Relaxed point defects in ZnHf4Au2 (I4/mmm)

Each is one defect in a periodic cell, named by the atoms that it adds and removes. Nearby atoms may have rearranged, and its site needn't be the most stable one. Unless it was free, the lattice is the bulk crystal's, which may come from another functional.

One Zn vacancy (Au18Hf36Zn8), relaxed in r2SCAN:
62
Lattice="10.1689 0 0 -5.0844 -5.0844 11.8965 0 -20.3378 23.7931" pbc="T T T"
Zn 3.407 0 0
Zn 6.762 0 0
Au 0 -3.402 6.801
Au 3.387 -3.387 6.761
Au 6.782 -3.387 6.761
Hf 5.084 -5.084 8.219
Hf -1.714 -5.084 8.292
Hf 1.714 -5.084 8.292
Hf 0 -6.777 10.223
Hf 3.429 -6.739 10.246
Hf 6.739 -6.739 10.246
Zn -1.707 -8.462 11.897
Zn 1.707 -8.462 11.897
Zn 5.084 -8.492 11.897
Hf -3.429 -6.739 13.547
Hf 3.429 -6.739 13.547
Hf 0 -10.169 13.564
Hf 3.392 -10.169 13.57
Hf 6.777 -10.169 13.57
Hf 0 -6.777 13.57
Hf 1.707 -11.876 15.495
Hf 5.084 -11.883 15.501
Hf 8.461 -11.876 15.495
Hf -1.707 -8.461 15.495
Hf 1.707 -8.461 15.495
Hf 5.084 -8.455 15.501
Au 0 -13.571 16.992
Au 3.387 -13.556 17.032
Au 6.782 -13.556 17.032
Au -3.402 -10.169 16.992
Au 0 -10.169 16.974
Au 3.402 -10.169 16.992
Au 1.683 -15.253 18.698
Au 5.084 -15.253 18.715
Au 8.486 -15.253 18.698
Au -1.698 -11.867 18.657
Au 1.698 -11.867 18.657
Au 5.084 -11.852 18.698
Hf 0 -16.967 20.189
Hf 3.377 -16.961 20.194
Hf 6.792 -16.961 20.194
Hf -3.377 -13.546 20.194
Hf 0 -13.539 20.189
Hf 3.377 -13.546 20.194
Hf 1.655 -18.683 22.143
Hf 8.514 -18.683 22.143
Hf 5.084 -18.645 22.119
Hf -1.693 -15.253 22.119
Hf 1.693 -15.253 22.119
Hf 5.084 -15.253 22.125
Zn -3.377 -16.96 23.793
Zn 3.377 -16.96 23.793
Zn 0 -16.931 23.793
Hf -1.655 -18.683 25.443
Hf 1.655 -18.683 25.443
Hf 5.084 -18.645 25.467
Hf 3.37 -20.338 27.398
Hf 6.799 -20.338 27.398
Hf 0 -20.338 27.47
Au -1.698 -22.036 28.929
Au 1.698 -22.036 28.929
Au 5.084 -22.02 28.888
